Relaxed structures: Fm-3m Rh(111) on P63/mmc Pm(0001)

13 cells of Rh(111) on 7 of Pm(0001), with [4-1-3] along [5-4-10]; the film is strained by +0.1% and +0.1% in the plane and +0.1% along its normal. The learned potential PET-MAD placed the film on the substrate, for up to three pairs of terminations. DFT then relaxed up to 6 Å on each side of the interface, with the rest of the substrate held and the rest of the film rigid, and the same atoms of each slab alone.

The interface (Pm28Rh78), relaxed in r2SCAN+rVV10:
106
Lattice="-1.8302 9.5102 0 -7.321 -6.3401 0 0 0 35.84" pbc="T T F"
Pm -7.306 -4.234 6.901
Pm -5.476 -1.064 6.901
Pm -1.815 -1.063 6.901
Pm -7.306 2.107 6.901
Pm -3.645 2.107 6.901
Pm -5.476 5.277 6.901
Pm -1.815 5.277 6.901
Pm -5.472 -3.179 9.758
Pm -7.302 -0.009 9.758
Pm -3.641 -0.009 9.758
Pm -9.132 3.161 9.758
Pm -5.472 3.161 9.758
Pm -1.811 3.161 9.758
Pm -3.641 6.331 9.758
Pm -5.536 5.339 12.645
Pm -7.368 -4.179 12.671
Pm -5.555 -1.01 12.669
Pm -1.871 -1.01 12.681
Pm -7.355 2.144 12.668
Pm -3.709 2.164 12.684
Pm -1.864 5.355 12.672
Pm -3.73 -2.059 15.72
Pm -7.363 4.289 15.702
Pm -3.719 4.274 15.71
Pm -7.408 -2.112 15.755
Pm -5.506 1.105 15.759
Pm -1.9 1.117 15.816
Pm -1.902 7.492 15.769
Rh -6.501 -3.815 17.992
Rh -2.261 -1.863 18.013
Rh -5.011 -1.608 18.024
Rh -3.449 0.539 18.044
Rh -1.863 2.806 18.042
Rh -4.559 3.004 18.008
Rh -5.66 5.447 17.991
Rh -0.684 0.296 18.066
Rh -7.205 3.198 18.072
Rh -2.965 5.243 18.059
Rh -7.64 -1.347 18.199
Rh -6.115 0.806 18.226
Rh -1.43 7.389 18.262
Rh -5.11 -3.174 20.234
Rh -6.653 -5.353 20.279
Rh -7.792 -2.942 20.297
Rh -3.554 -0.975 20.27
Rh -2.01 1.223 20.267
Rh -4.661 1.465 20.312
Rh -3.138 3.65 20.272
Rh -5.796 3.901 20.256
Rh -4.263 6.105 20.253
Rh -2.726 8.315 20.332
Rh -6.226 -0.745 20.357
Rh -7.35 1.723 20.382
Rh -1.601 5.844 20.373
Rh -3.708 -2.529 22.45
Rh -6.372 -2.297 22.47
Rh -2.164 -0.326 22.472
Rh -4.823 -0.087 22.483
Rh -7.505 0.154 22.5
Rh -0.605 1.858 22.466
Rh -3.275 2.111 22.471
Rh -5.942 2.365 22.483
Rh -8.633 2.606 22.488
Rh -1.735 4.288 22.483
Rh -4.409 4.551 22.455
Rh -7.075 4.793 22.453
Rh -2.876 6.741 22.479
Rh -6.519 -3.82 24.666
Rh -2.296 -1.869 24.666
Rh -4.97 -1.625 24.666
Rh -7.645 -1.381 24.666
Rh -0.747 0.326 24.666
Rh -3.422 0.569 24.666
Rh -6.097 0.813 24.666
Rh -1.873 2.764 24.666
Rh -4.548 3.008 24.666
Rh -7.223 3.252 24.666
Rh -2.999 5.203 24.666
Rh -5.674 5.447 24.666
Rh -1.451 7.397 24.666
Rh -6.658 -5.368 26.831
Rh -5.109 -3.173 26.831
Rh -7.784 -2.929 26.831
Rh -3.561 -0.979 26.831
Rh -6.236 -0.735 26.831
Rh -2.012 1.216 26.831
Rh -4.687 1.46 26.831
Rh -7.362 1.704 26.831
Rh -3.138 3.655 26.831
Rh -5.813 3.898 26.831
Rh -1.59 5.849 26.831
Rh -4.264 6.093 26.831
Rh -2.716 8.288 26.831
Rh -3.701 -2.521 28.969
Rh -6.376 -2.277 28.969
Rh -2.152 -0.326 28.969
Rh -4.827 -0.082 28.969
Rh -7.502 0.161 28.969
Rh -0.604 1.869 28.969
Rh -3.279 2.112 28.969
Rh -5.954 2.356 28.969
Rh -8.629 2.6 28.969
Rh -1.73 4.307 28.969
Rh -4.405 4.551 28.969
Rh -7.08 4.795 28.969
Rh -2.856 6.745 28.969

The strained slab of Fm-3m Rh(111) alone (Rh78), relaxed in r2SCAN+rVV10:
78
Lattice="-1.8302 9.5102 0 -7.321 -6.3401 0 0 0 24" pbc="T T F"
Rh -6.957 -4.31 6.598
Rh -2.733 -2.36 6.598
Rh -5.408 -2.117 6.598
Rh -8.085 -1.874 6.599
Rh -1.184 -0.166 6.598
Rh -3.859 0.078 6.598
Rh -6.534 0.322 6.598
Rh -2.311 2.273 6.597
Rh -4.985 2.517 6.598
Rh -7.66 2.76 6.597
Rh -3.438 4.712 6.598
Rh -6.112 4.955 6.598
Rh -1.889 6.907 6.599
Rh -7.1 -5.855 8.735
Rh -5.55 -3.66 8.734
Rh -4.002 -1.465 8.735
Rh -6.677 -1.222 8.735
Rh -2.453 0.729 8.735
Rh -5.129 0.973 8.735
Rh -7.803 1.217 8.735
Rh -0.904 2.925 8.735
Rh -3.579 3.167 8.735
Rh -6.255 3.411 8.735
Rh -2.031 5.362 8.735
Rh -4.706 5.606 8.735
Rh -3.157 7.8 8.735
Rh -4.143 -3.008 10.899
Rh -6.818 -2.765 10.899
Rh -2.594 -0.814 10.9
Rh -5.269 -0.57 10.899
Rh -7.944 -0.326 10.899
Rh -1.046 1.381 10.899
Rh -3.721 1.624 10.899
Rh -6.397 1.869 10.9
Rh -2.172 3.819 10.899
Rh -4.846 4.063 10.899
Rh -7.522 4.307 10.899
Rh -3.298 6.258 10.899
Rh -1.75 8.452 10.899
Rh -6.958 -4.309 13.1
Rh -2.734 -2.358 13.1
Rh -5.409 -2.114 13.1
Rh -8.084 -1.87 13.1
Rh -1.185 -0.163 13.1
Rh -3.861 0.08 13.1
Rh -6.535 0.324 13.1
Rh -2.312 2.275 13.1
Rh -4.987 2.519 13.1
Rh -7.662 2.763 13.1
Rh -3.438 4.714 13.1
Rh -6.113 4.957 13.1
Rh -1.889 6.908 13.1
Rh -7.097 -5.857 15.265
Rh -5.548 -3.662 15.265
Rh -3.999 -1.468 15.265
Rh -6.674 -1.224 15.265
Rh -2.451 0.727 15.265
Rh -5.126 0.971 15.265
Rh -7.801 1.215 15.265
Rh -0.902 2.922 15.265
Rh -3.577 3.166 15.265
Rh -6.252 3.409 15.265
Rh -2.028 5.36 15.265
Rh -4.703 5.604 15.265
Rh -3.155 7.799 15.265
Rh -4.14 -3.01 17.403
Rh -6.815 -2.766 17.403
Rh -2.591 -0.815 17.403
Rh -5.266 -0.571 17.403
Rh -7.941 -0.328 17.403
Rh -1.042 1.379 17.403
Rh -3.717 1.623 17.403
Rh -6.392 1.867 17.403
Rh -2.169 3.818 17.403
Rh -4.844 4.062 17.403
Rh -7.519 4.306 17.403
Rh -3.295 6.256 17.403
Rh -1.746 8.451 17.403
